Relaxed structures from a DFT study of interstitial Cu at the coherent twin boundary on (111) in GaSb (F-43m)

They can include metastable forms and reference structures, such as a clean host or a free molecule. Learned potentials proposed many of the starting structures, and made any amorphous part.

A guest at one site (CuGa120Sb120, charge +1), relaxed in r2SCAN:
241
Lattice="13.009 -7.5107 0 0 15.0215 0 0 0 35.4334" pbc="T T T"
Sb 6.504 -3.755 2.63
Sb 10.841 -3.755 2.633
Sb 0 0 2.631
Sb 4.337 0 2.631
Sb 8.673 0.001 2.63
Sb 2.169 3.756 2.631
Sb 6.506 3.756 2.633
Sb 10.842 3.756 2.63
Sb 0 7.511 2.63
Sb 4.337 7.511 2.63
Sb 8.673 7.512 2.63
Sb 2.169 11.266 2.633
Ga 8.672 -5.007 3.51
Ga 2.169 -1.251 3.509
Ga 6.506 -1.251 3.508
Ga 10.841 -1.25 3.51
Ga 0.001 2.504 3.509
Ga 4.337 2.504 3.509
Ga 8.675 2.504 3.51
Ga 2.169 6.26 3.508
Ga 6.506 6.261 3.51
Ga 10.841 6.259 3.508
Ga 0 10.014 3.51
Ga 4.338 10.014 3.51
Sb 8.67 -5.007 6.165
Sb 2.168 -1.253 6.165
Sb 6.506 -1.252 6.164
Sb 10.839 -1.249 6.165
Sb -0.001 2.504 6.165
Sb 4.337 2.504 6.165
Sb 8.676 2.504 6.165
Sb 2.168 6.261 6.164
Sb 6.507 6.261 6.165
Sb 10.84 6.258 6.164
Sb -0.001 10.012 6.165
Sb 4.338 10.012 6.165
Ga 10.839 -6.258 7.042
Ga 4.339 -2.506 7.042
Ga 8.674 -2.504 7.049
Ga 2.169 1.252 7.046
Ga 6.508 1.252 7.043
Ga -0.001 5.01 7.042
Ga 4.339 5.01 7.043
Ga 8.673 5.007 7.049
Ga 2.169 8.764 7.049
Ga 0 12.516 7.043
Ga 10.842 1.252 7.057
Ga 6.505 8.763 7.057
Sb 8.672 -2.504 9.726
Sb 13.004 -2.497 9.718
Sb 2.167 1.251 9.729
Sb 6.512 1.253 9.718
Sb 10.84 1.251 9.736
Sb 4.341 5.014 9.718
Sb 8.673 5.007 9.726
Sb 13.005 4.999 9.718
Sb 2.168 8.762 9.726
Sb 6.504 8.762 9.736
Sb 10.832 8.763 9.718
Sb 4.339 12.51 9.718
Ga 8.67 -5.003 10.618
Ga 13.001 -5.004 10.582
Ga 6.5 -1.25 10.598
Ga 10.835 -1.254 10.618
Ga 4.341 2.506 10.582
Ga 8.672 2.507 10.618
Ga 2.167 6.254 10.598
Ga 6.508 6.257 10.618
Ga 10.843 6.26 10.598
Ga 0.002 10.01 10.618
Ga 4.332 10.011 10.618
Ga 2.167 13.761 10.582
Sb 12.941 -4.967 13.245
Sb 4.403 2.542 13.245
Sb 2.169 13.691 13.245
Sb 6.521 -1.26 13.252
Sb 10.838 -1.247 13.275
Sb 8.679 2.503 13.275
Sb 13.005 2.498 13.275
Sb 2.169 6.277 13.252
Sb 6.508 6.265 13.275
Sb 10.826 6.251 13.252
Sb 4.339 10.01 13.275
Sb 8.666 10.014 13.275
Cu 2.167 1.251 13.778
Ga 10.775 -3.719 14.234
Ga 4.381 -0.027 14.183
Ga 8.671 0.005 14.175
Ga 13.005 -0.005 14.175
Ga 2.167 3.808 14.183
Ga 6.568 3.792 14.233
Ga 10.846 3.754 14.175
Ga 4.34 7.507 14.175
Ga 8.674 7.516 14.175
Ga 12.964 7.485 14.183
Ga 2.167 11.191 14.234
Ga 6.498 11.265 14.175
Sb 6.507 -3.756 16.826
Sb 4.34 -0.002 16.835
Sb 8.675 -0.001 16.826
Sb 2.168 3.76 16.835
Sb 10.839 3.755 16.826
Sb 0 7.513 16.826
Sb 4.336 7.513 16.826
Sb 8.671 7.509 16.826
Sb 13.005 7.509 16.835
Sb 10.839 -3.754 16.867
Sb 6.506 3.757 16.867
Sb 2.168 11.264 16.867
Ga 4.346 -2.507 17.726
Ga 8.663 -2.498 17.728
Ga 6.512 1.244 17.726
Ga 2.168 1.252 17.715
Ga 10.84 1.252 17.716
Ga 0.002 5.018 17.726
Ga 4.333 5.018 17.726
Ga 8.682 5.012 17.728
Ga 12.998 5.004 17.726
Ga 2.168 8.751 17.728
Ga 6.504 8.762 17.716
Ga 10.832 8.755 17.726
Sb 4.339 -2.503 20.375
Sb 8.67 -2.502 20.376
Sb 6.505 1.25 20.375
Sb 2.168 1.252 20.367
Sb 10.841 1.252 20.366
Sb 0.002 5.009 20.375
Sb 4.334 5.009 20.375
Sb 8.675 5.009 20.376
Sb 13.006 5.008 20.375
Sb 2.168 8.76 20.376
Sb 6.504 8.763 20.366
Sb 10.84 8.76 20.375
Ga 2.168 -1.252 21.253
Ga 6.504 -1.252 21.263
Ga 10.84 -1.25 21.254
Ga -0.001 2.504 21.253
Ga 4.336 2.504 21.253
Ga 8.674 2.503 21.254
Ga 13.007 2.502 21.254
Ga 2.167 6.259 21.263
Ga 6.504 6.261 21.254
Ga 10.84 6.259 21.263
Ga 4.337 10.013 21.254
Ga 8.67 10.014 21.254
Sb 8.672 -5.007 23.903
Sb 2.168 -1.251 23.902
Sb 6.504 -1.251 23.909
Sb 10.841 -1.251 23.903
Sb 0.001 2.504 23.902
Sb 4.336 2.504 23.902
Sb 8.673 2.504 23.903
Sb 2.168 6.259 23.909
Sb 6.504 6.26 23.903
Sb 10.841 6.259 23.909
Sb -0.001 10.015 23.903
Sb 4.337 10.014 23.903
Ga 6.504 -3.756 24.792
Ga 10.84 -3.755 24.789
Ga 0 0 24.792
Ga 4.335 0 24.792
Ga 8.673 0 24.792
Ga 13.008 0.001 24.792
Ga 2.168 3.755 24.792
Ga 6.504 3.755 24.789
Ga 10.84 3.755 24.792
Ga 4.336 7.511 24.792
Ga 8.671 7.511 24.792
Ga 2.168 11.266 24.789
Sb 6.505 -3.755 27.461
Sb 10.842 -3.755 27.458
Sb 0.001 0.001 27.46
Sb 4.337 0.001 27.46
Sb 8.674 0.001 27.461
Sb 2.169 3.756 27.46
Sb 6.505 3.756 27.458
Sb 10.842 3.756 27.461
Sb 0 7.512 27.461
Sb 4.337 7.512 27.461
Sb 8.673 7.512 27.46
Sb 2.169 11.267 27.458
Ga 8.675 -5.006 28.345
Ga 2.17 -1.251 28.345
Ga 6.506 -1.251 28.345
Ga 10.842 -1.251 28.345
Ga 0.001 2.505 28.345
Ga 4.338 2.505 28.345
Ga 8.674 2.505 28.345
Ga 2.17 6.26 28.345
Ga 6.506 6.26 28.345
Ga 10.842 6.26 28.345
Ga 0.002 10.016 28.345
Ga 4.337 10.016 28.345
Sb 8.673 -5.007 30.995
Sb 2.168 -1.251 30.995
Sb 6.504 -1.251 30.995
Sb 10.841 -1.252 30.995
Sb 0 2.504 30.995
Sb 4.337 2.504 30.995
Sb 8.672 2.504 30.995
Sb 2.168 6.259 30.995
Sb 6.505 6.259 30.995
Sb 10.841 6.259 30.995
Sb 0 10.015 30.995
Sb 4.336 10.015 30.995
Ga 10.842 -6.258 31.875
Ga 4.337 -2.503 31.875
Ga 8.673 -2.503 31.875
Ga 2.169 1.253 31.875
Ga 6.505 1.253 31.875
Ga 10.841 1.253 31.874
Ga 0.001 5.008 31.875
Ga 4.337 5.008 31.875
Ga 8.673 5.008 31.875
Ga 2.169 8.763 31.875
Ga 6.505 8.763 31.874
Ga 0.001 12.519 31.875
Sb 10.841 -6.258 34.529
Sb 4.336 -2.503 34.529
Sb 8.673 -2.503 34.529
Sb 2.169 1.252 34.529
Sb 6.505 1.253 34.529
Sb 10.841 1.252 34.528
Sb 0 5.007 34.529
Sb 4.337 5.007 34.529
Sb 8.673 5.008 34.529
Sb 2.169 8.763 34.529
Sb 6.505 8.763 34.528
Sb 0.001 12.518 34.529
Ga 6.505 -3.755 35.408
Ga 10.842 -3.755 35.41
Ga 0.001 0.001 35.409
Ga 4.337 0.001 35.409
Ga 8.674 0.001 35.408
Ga 2.169 3.756 35.409
Ga 6.506 3.756 35.41
Ga 10.842 3.756 35.408
Ga 0.001 7.511 35.408
Ga 4.338 7.511 35.408
Ga 8.674 7.512 35.408
Ga 2.169 11.267 35.41

A guest at one site (CuGa120Sb120, charge +1), relaxed in r2SCAN:
241
Lattice="13.009 -7.5107 0 0 15.0215 0 0 0 35.4334" pbc="T T T"
Sb 10.824 -3.745 2.613
Sb 4.402 -0.038 2.606
Sb 8.68 0.001 2.636
Sb 13.007 0.005 2.636
Sb 2.168 3.831 2.606
Sb 6.52 3.765 2.613
Sb 10.838 3.751 2.636
Sb 4.34 7.517 2.636
Sb 8.667 7.512 2.636
Sb 12.945 7.474 2.606
Sb 2.168 11.247 2.613
Sb 6.507 11.262 2.636
Cu 2.169 1.252 3.172
Ga 12.963 -4.978 3.545
Ga 10.847 -1.25 3.537
Ga 4.383 2.531 3.545
Ga 8.672 2.499 3.537
Ga 13.006 2.508 3.537
Ga 6.5 6.261 3.537
Ga 4.341 10.02 3.537
Ga 8.674 10.01 3.537
Ga 2.17 13.716 3.545
Ga 6.568 -1.286 3.593
Ga 10.78 6.225 3.593
Ga 2.17 6.332 3.593
Sb 8.671 -5.005 6.186
Sb 13.005 -5.004 6.196
Sb 6.506 -1.252 6.224
Sb 10.839 -1.25 6.186
Sb 4.341 2.507 6.196
Sb 8.675 2.506 6.186
Sb 2.168 6.262 6.224
Sb 6.507 6.261 6.186
Sb 10.839 6.259 6.224
Sb 0 10.013 6.186
Sb 4.336 10.013 6.186
Sb 2.168 13.765 6.196
Ga 10.833 -6.251 7.09
Ga 8.682 -2.508 7.091
Ga 13 -2.498 7.09
Ga 2.169 1.253 7.078
Ga 6.514 1.259 7.09
Ga 10.842 1.253 7.081
Ga 4.347 5.012 7.09
Ga 8.665 5.003 7.091
Ga 2.169 8.774 7.092
Ga 6.505 8.764 7.081
Ga 0.002 12.508 7.09
Ga 4.336 12.508 7.09
Sb 2.168 1.252 9.747
Sb 10.84 1.252 9.749
Sb 6.504 8.763 9.749
Sb 10.839 -6.257 9.756
Sb 8.675 -2.505 9.756
Sb 13.007 -2.503 9.755
Sb 6.505 1.254 9.756
Sb 4.338 5.008 9.755
Sb 8.67 5.006 9.756
Sb 2.168 8.766 9.756
Sb 0 12.517 9.755
Sb 4.335 12.517 9.755
Ga 2.167 -1.252 10.64
Ga 6.504 -1.252 10.639
Ga 10.839 -1.249 10.643
Ga -0.001 2.504 10.64
Ga 4.335 2.504 10.64
Ga 8.674 2.503 10.643
Ga 13.006 2.502 10.643
Ga 2.167 6.26 10.639
Ga 6.504 6.261 10.643
Ga 10.839 6.259 10.639
Ga 4.337 10.013 10.643
Ga 8.669 10.014 10.643
Sb 8.672 -5.007 13.29
Sb 6.505 -1.251 13.287
Sb 10.841 -1.25 13.29
Sb 2.168 -1.25 13.288
Sb 0.001 2.504 13.288
Sb 4.336 2.504 13.288
Sb 8.674 2.504 13.29
Sb 2.168 6.26 13.287
Sb 6.505 6.261 13.29
Sb 10.841 6.26 13.287
Sb -0.001 10.015 13.29
Sb 4.337 10.015 13.29
Ga 6.504 -3.754 14.171
Ga 10.841 -3.755 14.169
Ga -0.001 0 14.171
Ga 4.336 0 14.171
Ga 8.672 0 14.171
Ga 2.168 3.756 14.171
Ga 6.504 3.756 14.169
Ga 10.84 3.757 14.171
Ga 0 7.511 14.171
Ga 4.336 7.511 14.171
Ga 8.673 7.511 14.171
Ga 2.168 11.267 14.169
Sb 6.505 -3.754 16.822
Sb 10.841 -3.755 16.821
Sb 0 0.001 16.822
Sb 4.337 0.001 16.822
Sb 8.673 0.001 16.822
Sb 2.168 3.756 16.822
Sb 6.504 3.756 16.821
Sb 10.841 3.757 16.822
Sb 0 7.512 16.822
Sb 4.336 7.512 16.822
Sb 8.673 7.511 16.822
Sb 2.168 11.267 16.821
Ga 10.841 -6.258 17.704
Ga 4.336 -2.503 17.704
Ga 8.673 -2.503 17.703
Ga 2.168 1.252 17.704
Ga 6.504 1.253 17.704
Ga 10.84 1.252 17.704
Ga 0 5.008 17.704
Ga 4.336 5.008 17.704
Ga 8.672 5.008 17.704
Ga 2.168 8.764 17.703
Ga 6.504 8.763 17.704
Ga 0 12.519 17.704
Sb 10.841 -6.258 20.356
Sb 4.336 -2.503 20.356
Sb 8.673 -2.503 20.356
Sb 2.168 1.253 20.357
Sb 6.504 1.253 20.356
Sb 10.841 1.253 20.356
Sb 0 5.008 20.356
Sb 4.336 5.008 20.356
Sb 8.673 5.008 20.356
Sb 2.168 8.763 20.356
Sb 6.505 8.763 20.356
Sb 0 12.519 20.356
Ga 8.672 -5.007 21.236
Ga 2.168 -1.251 21.237
Ga 6.504 -1.251 21.236
Ga 10.84 -1.252 21.236
Ga -0.001 2.504 21.237
Ga 4.336 2.504 21.237
Ga 8.672 2.504 21.236
Ga 2.168 6.259 21.236
Ga 6.504 6.259 21.236
Ga 10.84 6.259 21.236
Ga 0 10.015 21.236
Ga 4.336 10.015 21.236
Sb 8.673 -5.006 23.889
Sb 2.168 -1.251 23.89
Sb 6.505 -1.251 23.889
Sb 10.841 -1.251 23.889
Sb 0 2.504 23.89
Sb 4.337 2.504 23.89
Sb 8.673 2.505 23.889
Sb 2.168 6.26 23.889
Sb 6.505 6.259 23.889
Sb 10.841 6.26 23.889
Sb 0.001 10.015 23.889
Sb 4.336 10.015 23.889
Ga 6.504 -3.755 24.772
Ga 10.84 -3.755 24.774
Ga 0 0 24.773
Ga 4.336 0 24.773
Ga 8.672 0.001 24.772
Ga 2.168 3.756 24.773
Ga 6.504 3.756 24.774
Ga 10.841 3.756 24.772
Ga -0.001 7.511 24.772
Ga 4.336 7.511 24.772
Ga 8.672 7.511 24.772
Ga 2.168 11.266 24.774
Sb 6.505 -3.755 27.445
Sb 10.841 -3.754 27.448
Sb 0.001 0.001 27.446
Sb 4.337 0.001 27.446
Sb 8.674 0.002 27.445
Sb 2.169 3.756 27.446
Sb 6.506 3.757 27.448
Sb 10.842 3.756 27.445
Sb 0 7.511 27.445
Sb 4.338 7.511 27.445
Sb 8.674 7.512 27.445
Sb 2.169 11.266 27.448
Ga 8.673 -5.006 28.329
Ga 2.17 -1.25 28.329
Ga 6.507 -1.251 28.327
Ga 10.842 -1.249 28.329
Ga 0.002 2.505 28.329
Ga 4.338 2.505 28.329
Ga 8.676 2.505 28.329
Ga 2.17 6.261 28.327
Ga 6.507 6.262 28.329
Ga 10.842 6.26 28.327
Ga 0.001 10.014 28.329
Ga 4.339 10.014 28.329
Sb 8.67 -5.006 30.983
Sb 2.168 -1.253 30.983
Sb 6.506 -1.252 30.98
Sb 10.839 -1.249 30.983
Sb -0.001 2.505 30.983
Sb 4.338 2.505 30.983
Sb 8.676 2.505 30.983
Sb 2.168 6.261 30.98
Sb 6.507 6.262 30.983
Sb 10.84 6.259 30.98
Sb -0.001 10.012 30.983
Sb 4.338 10.012 30.983
Ga 10.839 -6.259 31.855
Ga 4.339 -2.505 31.855
Ga 8.673 -2.503 31.862
Ga 2.169 1.253 31.857
Ga 6.508 1.252 31.855
Ga 10.842 1.253 31.869
Ga 0 5.011 31.855
Ga 4.338 5.011 31.855
Ga 8.674 5.008 31.862
Ga 2.169 8.763 31.862
Ga 6.505 8.763 31.869
Ga -0.001 12.517 31.855
Sb 8.673 -2.503 34.521
Sb 13.006 -2.495 34.513
Sb 2.169 1.253 34.521
Sb 6.513 1.251 34.513
Sb 10.841 1.252 34.53
Sb 4.34 5.016 34.513
Sb 8.673 5.008 34.521
Sb 13.004 5.001 34.513
Sb 2.169 8.763 34.521
Sb 6.505 8.763 34.53
Sb 10.833 8.762 34.513
Sb 4.342 12.512 34.513
Ga 6.51 -3.753 35.41
Ga 10.845 -3.756 35.388
Ga 4.343 -0.002 35.372
Ga 8.675 -0.004 35.41
Ga 2.169 3.763 35.372
Ga 6.502 3.754 35.388
Ga 10.837 3.757 35.41
Ga 0.004 7.515 35.41
Ga 4.334 7.515 35.41
Ga 8.672 7.507 35.41
Ga 13.005 7.509 35.372
Ga 2.169 11.271 35.388

A guest at one site (CuGa120Sb120, charge +1), relaxed in r2SCAN:
241
Lattice="13.009 -7.5107 0 0 15.0215 0 0 0 35.4334" pbc="T T T"
Sb 6.508 -3.757 2.633
Sb 10.846 -3.758 2.636
Sb 0.002 -0.002 2.633
Sb 4.34 -0.002 2.63
Sb 8.677 -0.002 2.633
Sb 2.171 3.755 2.633
Sb 6.513 3.756 2.628
Sb 10.845 3.754 2.633
Sb 0.002 7.51 2.634
Sb 4.339 7.509 2.633
Sb 8.674 7.51 2.634
Sb 2.172 11.259 2.628
Ga 8.677 -5.008 3.514
Ga 6.509 -1.253 3.509
Ga 10.844 -1.254 3.514
Ga 0.006 2.501 3.516
Ga 4.345 2.505 3.498
Ga 8.678 2.502 3.512
Ga 2.171 6.259 3.512
Ga 6.507 6.258 3.514
Ga 10.843 6.258 3.512
Ga 0.004 10.014 3.514
Ga 4.342 10.012 3.512
Ga 2.172 13.763 3.499
Sb 8.678 -5.007 6.171
Sb 6.511 -1.255 6.166
Sb 10.844 -1.256 6.171
Sb 0.003 2.502 6.178
Sb 4.366 2.511 6.156
Sb 8.684 2.502 6.169
Sb 2.168 6.26 6.168
Sb 6.508 6.256 6.171
Sb 10.84 6.259 6.168
Sb 0.005 10.013 6.171
Sb 4.344 10.006 6.169
Sb 2.176 13.741 6.157
Ga 2.201 1.234 6.967
Ga 8.676 -2.505 7.061
Ga 6.521 1.246 7.051
Ga 10.85 1.248 7.056
Ga 0.005 5.01 7.06
Ga 4.336 5.011 7.054
Ga 8.676 5.004 7.057
Ga 13.006 5.007 7.054
Ga 2.173 8.763 7.057
Ga 6.514 8.759 7.056
Ga 10.842 8.759 7.06
Ga 4.35 12.508 7.051
Sb 8.664 -2.5 9.736
Sb 12.993 -2.492 9.734
Sb 2.115 1.281 9.675
Sb 6.513 1.252 9.729
Sb 10.842 1.254 9.73
Sb 4.316 5.036 9.734
Sb 8.668 5.01 9.732
Sb 12.974 5.009 9.733
Sb 2.163 8.765 9.732
Sb 6.502 8.759 9.73
Sb 10.822 8.77 9.734
Sb 4.339 12.51 9.729
Ga 12.968 -4.985 10.636
Ga 6.498 -1.249 10.629
Ga 10.827 -1.244 10.63
Ga 4.361 2.543 10.599
Ga 8.68 2.51 10.619
Ga 2.141 6.268 10.639
Ga 6.504 6.258 10.628
Ga 10.819 6.276 10.639
Ga -0.001 10.013 10.628
Ga 4.334 10.003 10.619
Ga 8.657 10.02 10.63
Ga 2.145 13.726 10.599
Cu 3.312 0.591 11.924
Sb 8.677 -5.006 13.281
Sb 13.007 -5.006 13.283
Sb 6.513 -1.257 13.282
Sb 10.842 -1.255 13.281
Sb 8.711 2.484 13.269
Sb 4.354 2.571 13.327
Sb 2.158 6.272 13.287
Sb 6.505 6.26 13.279
Sb 10.825 6.261 13.287
Sb 0 10.014 13.279
Sb 4.373 9.991 13.269
Sb 2.119 13.721 13.327
Ga 6.516 -3.758 14.18
Ga 10.838 -3.753 14.177
Ga 4.36 -0.014 14.214
Ga 8.68 -0.009 14.181
Ga 12.998 0.004 14.179
Ga 2.138 3.779 14.189
Ga 6.601 3.771 14.186
Ga 10.853 3.762 14.181
Ga 4.335 7.496 14.181
Ga 8.664 7.518 14.179
Ga 12.973 7.525 14.188
Ga 2.203 11.175 14.186
Sb 6.504 -3.753 16.829
Sb 10.836 -3.753 16.828
Sb 8.67 0 16.829
Sb 13.001 0.005 16.829
Sb 2.158 3.767 16.836
Sb 6.501 3.758 16.833
Sb 10.835 3.757 16.829
Sb 4.332 7.516 16.829
Sb 8.665 7.515 16.829
Sb 12.994 7.514 16.836
Sb 2.165 11.268 16.833
Sb 4.317 0.011 16.85
Ga 8.67 -2.502 17.717
Ga 12.996 -2.496 17.721
Ga 2.143 1.266 17.72
Ga 6.506 1.253 17.713
Ga 10.835 1.255 17.718
Ga 4.33 5.014 17.714
Ga 8.67 5.014 17.717
Ga 13 5.008 17.714
Ga 2.161 8.761 17.717
Ga 6.499 8.765 17.718
Ga 10.827 8.769 17.72
Ga 4.335 12.515 17.713
Sb 10.836 -6.256 20.369
Sb 4.334 -2.5 20.365
Sb 8.671 -2.502 20.367
Sb 13.004 -2.5 20.37
Sb 2.163 1.255 20.37
Sb 6.5 1.253 20.365
Sb 10.836 1.254 20.368
Sb 4.335 5.009 20.365
Sb 8.669 5.009 20.367
Sb 13.007 5.008 20.365
Sb 2.165 8.765 20.367
Sb 6.501 8.765 20.368
Ga 2.164 -1.25 21.25
Ga 4.333 2.506 21.25
Ga 8.668 2.505 21.25
Ga 2.165 6.26 21.249
Ga 10.838 6.26 21.249
Ga 4.332 10.017 21.25
Ga 8.668 -5.005 21.253
Ga 13.002 -5.004 21.252
Ga 6.502 -1.251 21.25
Ga 10.836 -1.249 21.253
Ga 13.005 2.505 21.251
Ga 6.501 6.262 21.25
Sb 8.67 -5.005 23.902
Sb 13.006 -5.005 23.901
Sb 2.166 -1.25 23.9
Sb 6.503 -1.25 23.9
Sb 10.838 -1.25 23.902
Sb 4.334 2.505 23.9
Sb 8.67 2.505 23.9
Sb 13.007 2.505 23.9
Sb 2.167 6.26 23.899
Sb 6.502 6.261 23.9
Sb 10.839 6.26 23.899
Sb 4.334 10.017 23.9
Ga 13.007 -7.51 24.787
Ga 6.502 -3.754 24.788
Ga 10.838 -3.754 24.788
Ga 4.334 0.001 24.787
Ga 8.67 0.001 24.788
Ga 13.007 0.001 24.787
Ga 2.166 3.756 24.787
Ga 6.502 3.757 24.787
Ga 10.838 3.756 24.787
Ga 4.334 7.512 24.787
Ga 8.67 7.512 24.787
Ga 2.165 11.267 24.787
Sb 6.504 -3.754 27.457
Sb 10.841 -3.754 27.458
Sb 0 0.001 27.457
Sb 4.337 0.001 27.457
Sb 8.673 0.001 27.458
Sb 2.168 3.756 27.457
Sb 6.504 3.757 27.457
Sb 10.841 3.756 27.457
Sb 0 7.512 27.457
Sb 4.337 7.512 27.457
Sb 8.673 7.512 27.457
Sb 2.168 11.267 27.457
Ga 8.673 -5.006 28.343
Ga 2.169 -1.25 28.342
Ga 6.506 -1.25 28.343
Ga 10.842 -1.25 28.343
Ga 0.001 2.505 28.342
Ga 4.337 2.505 28.342
Ga 8.673 2.505 28.343
Ga 2.169 6.26 28.342
Ga 6.505 6.261 28.342
Ga 10.842 6.26 28.342
Ga 0.001 10.016 28.342
Ga 4.337 10.016 28.343
Sb 8.673 -5.007 30.994
Sb 2.169 -1.252 30.993
Sb 6.506 -1.252 30.994
Sb 10.842 -1.252 30.994
Sb 0 2.504 30.994
Sb 4.337 2.503 30.993
Sb 8.673 2.504 30.994
Sb 2.169 6.258 30.993
Sb 6.505 6.259 30.993
Sb 10.842 6.259 30.993
Sb 0.001 10.014 30.993
Sb 4.337 10.014 30.994
Ga 10.842 -6.259 31.874
Ga 4.338 -2.503 31.873
Ga 8.675 -2.504 31.875
Ga 2.169 1.252 31.873
Ga 6.506 1.252 31.873
Ga 10.842 1.252 31.874
Ga 0.001 5.008 31.874
Ga 4.338 5.007 31.873
Ga 8.675 5.008 31.873
Ga 2.169 8.762 31.873
Ga 6.506 8.763 31.874
Ga 0.002 12.518 31.873
Sb 10.842 -6.26 34.529
Sb 4.339 -2.505 34.528
Sb 8.676 -2.505 34.531
Sb 2.17 1.251 34.529
Sb 6.507 1.251 34.528
Sb 10.843 1.251 34.529
Sb 0.002 5.007 34.529
Sb 4.339 5.006 34.529
Sb 8.676 5.008 34.528
Sb 2.17 8.76 34.528
Sb 6.506 8.762 34.529
Sb 0.002 12.517 34.529
Ga 6.508 -3.756 35.409
Ga 10.845 -3.757 35.411
Ga 0.003 0 35.409
Ga 4.339 0 35.407
Ga 8.676 -0.001 35.409
Ga 2.171 3.755 35.409
Ga 6.509 3.755 35.405
Ga 10.844 3.755 35.409
Ga 0.002 7.511 35.41
Ga 4.339 7.51 35.409
Ga 8.675 7.511 35.41
Ga 2.172 11.264 35.405
